Relaxed point defects in RbBa7Sc4Nb4O24 (P-43m)

Each is one defect in a periodic cell, named by the atoms that it adds and removes. Nearby atoms may have rearranged, and its site needn't be the most stable one. Unless it was free, the lattice is the bulk crystal's, which may come from another functional.

One O vacancy (Ba14Nb8O47Rb2Sc8), relaxed in r2SCAN:
79
Lattice="8.2418 8.2418 0 8.2418 0 8.2418 -16.4837 -16.4837 -16.4837" pbc="T T T"
Sc -14.431 -14.431 -14.642
Sc -10.301 -10.301 -14.429
O -12.358 -14.423 -14.326
O -6.16 -8.274 -14.299
Ba -8.252 -12.355 -12.37
Ba -12.301 -12.301 -12.383
Ba -8.306 -8.306 -12.38
O -10.311 -10.311 -12.317
O -6.164 -8.105 -10.528
O -4.257 -6.179 -10.471
Sc -10.289 -14.423 -10.32
Nb -10.291 -10.291 -10.291
O -8.31 -10.34 -10.342
Sc -6.179 -10.311 -10.324
O -2.077 -4.072 -10.308
Nb -6.193 -6.193 -10.095
Ba -8.256 -12.337 -8.27
O -6.164 -6.164 -8.264
O -2.098 -2.098 -8.314
O -6.147 -10.351 -8.181
Ba -4.057 -8.294 -8.199
O -2.107 -6.149 -8.185
Ba -4.074 -4.074 -8.205
Rb -0.025 -0.025 -8.233
O -4.175 -10.315 -6.191
O -6.144 -8.314 -6.155
O -2.102 -8.177 -6.161
O -4.07 -6.174 -6.191
Nb -2.048 -6.19 -6.19
O -2.061 -4.175 -6.195
Sc -2.051 -2.051 -6.197
O 0.067 -2.1 -6.161
Nb 2.048 -2.048 -6.191
O -0.032 -6.16 -6.057
O 2.061 -4.116 -6.084
Sc 2.063 2.063 -6.12
O -2.107 -6.172 -4.187
O 2.066 -2.044 -4.181
Ba -4.113 -8.252 -4.129
Ba -4.11 -4.11 -4.129
Ba -0.062 -4.057 -4.139
O -2.067 -2.067 -4.076
Ba -0.008 -0.008 -4.13
O 2.067 2.067 -4.078
O 0.137 -6.164 -2.286
O 2.063 -4.257 -2.23
O -2.098 -8.31 -2.1
Sc -2.069 -6.179 -2.083
O -2.059 -4.07 -2.066
O -0.066 -2.103 -2.096
O 4.17 -2.077 -2.066
Sc 2.061 -2.047 -2.079
O 2.096 0.069 -2.107
Nb 2.051 2.051 -2.105
O 4.065 2.067 -2.08
Nb -2.045 -2.045 -2.05
O 2.1 2.1 -0.09
O 6.145 6.145 -0.069
Rb -0.005 -0.005 -0.016
Ba 4.146 -0.014 -0.028
Ba 4.135 4.135 -0.023
Ba 8.19 4.185 0.043
O 2.093 -2.107 0.057
O 6.132 2.095 0.061
O 4.067 -2.061 2.047
O 2.067 -4.07 2.051
Nb 2.052 -2.048 2.052
O 6.141 0.067 2.081
Nb 6.194 2.048 2.051
O 8.17 2.097 2.087
O 6.169 4.067 2.051
O 8.307 6.14 2.08
Ba 4.185 -0.062 4.103
O 6.198 2.066 4.061
O 10.312 6.135 4.055
O 8.31 2.096 6.135
O 14.38 8.176 6.146
O 10.309 4.065 6.162
O 12.413 6.183 6.176
